Relaxed point defects in MgZn2Te3 (Cc)

Each is one defect in a periodic cell, named by the atoms that it adds and removes. Nearby atoms may have rearranged, and its site needn't be the most stable one. Unless it was free, the lattice is the bulk crystal's, which may come from another functional.

One interstitial Si atom (Mg12SiTe36Zn24), relaxed in r2SCAN+rVV10 with the lattice free:
73
Lattice="-8.9206 -6.4973 -7.1972 0.1033 -13.2142 0.0745 -4.8426 -13.2558 14.4004" pbc="T T T"
Mg -8.883 -18.458 -6.737
Si -9.201 -17.721 -3.836
Zn -6.385 -9.934 -3.663
Mg -9.909 -20.69 -3.606
Mg -6.339 -14.422 -3.506
Zn -6.048 -5.671 -3.535
Te -3.899 -10.049 -2.802
Te -7.633 -12.068 -2.739
Te -3.588 -5.481 -2.728
Te -3.677 -14.325 -2.613
Te -7.445 -7.739 -2.647
Te -7.229 -16.841 -2.346
Zn -3.994 -9.884 -0.2
Zn -11.324 -14.276 0.043
Zn -3.707 -14.298 0.033
Mg -7.553 -12.064 0.033
Mg -3.751 -5.458 0.028
Zn -11.24 -23.06 0.052
Zn -7.501 -20.896 0.07
Mg -11.311 -18.626 0.191
Zn -7.444 -16.593 0.289
Te -1.498 -9.589 0.48
Te -1.215 -14.413 0.849
Te -5.123 -7.742 0.823
Te -8.813 -14.407 0.855
Te -4.911 -12.098 0.936
Te -8.768 -23.005 1.03
Te -1.133 -5.471 0.972
Te -8.692 -18.747 1.075
Te -4.942 -16.398 1.074
Zn -1.44 -9.266 3.098
Zn -12.409 -25.207 3.596
Mg -8.733 -14.312 3.634
Zn -4.963 -12.051 3.576
Zn -1.211 -5.402 3.624
Zn -12.448 -29.669 3.739
Zn -8.675 -23.05 3.692
Mg -5.005 -20.872 3.661
Mg -12.521 -20.8 3.709
Zn -8.709 -18.687 3.725
Zn -4.822 -16.409 3.724
Te -9.938 -25.209 4.525
Te -6.202 -18.534 4.513
Te -6.282 -9.981 4.545
Te -9.876 -20.881 4.614
Te -10.047 -16.579 4.58
Te -2.33 -16.482 4.605
Te -6.091 -14.246 4.573
Te -2.489 -12.115 4.636
Te -2.525 -7.499 4.572
Zn -9.965 -16.565 7.239
Zn -6.148 -14.303 7.231
Mg -9.916 -25.334 7.308
Zn -6.113 -23.201 7.284
Zn -9.917 -20.916 7.257
Mg -6.125 -18.696 7.274
Te -11.251 -27.657 8.122
Te -11.27 -23.03 8.107
Te -7.403 -21.033 8.063
Te -7.467 -16.415 8.147
Te -3.671 -14.458 8.135
Te -7.271 -25.373 8.247
Te -3.475 -18.759 8.158
Te -11.086 -18.744 8.218
Te -3.738 -9.852 8.186
Mg -7.257 -21.083 10.826
Zn -7.335 -16.494 10.8
Zn -7.254 -25.403 10.918
Te -4.631 -20.899 11.701
Te -4.85 -16.637 11.727
Te -4.914 -12.041 11.835
Zn -4.768 -20.825 14.316
Zn -4.831 -16.58 14.369
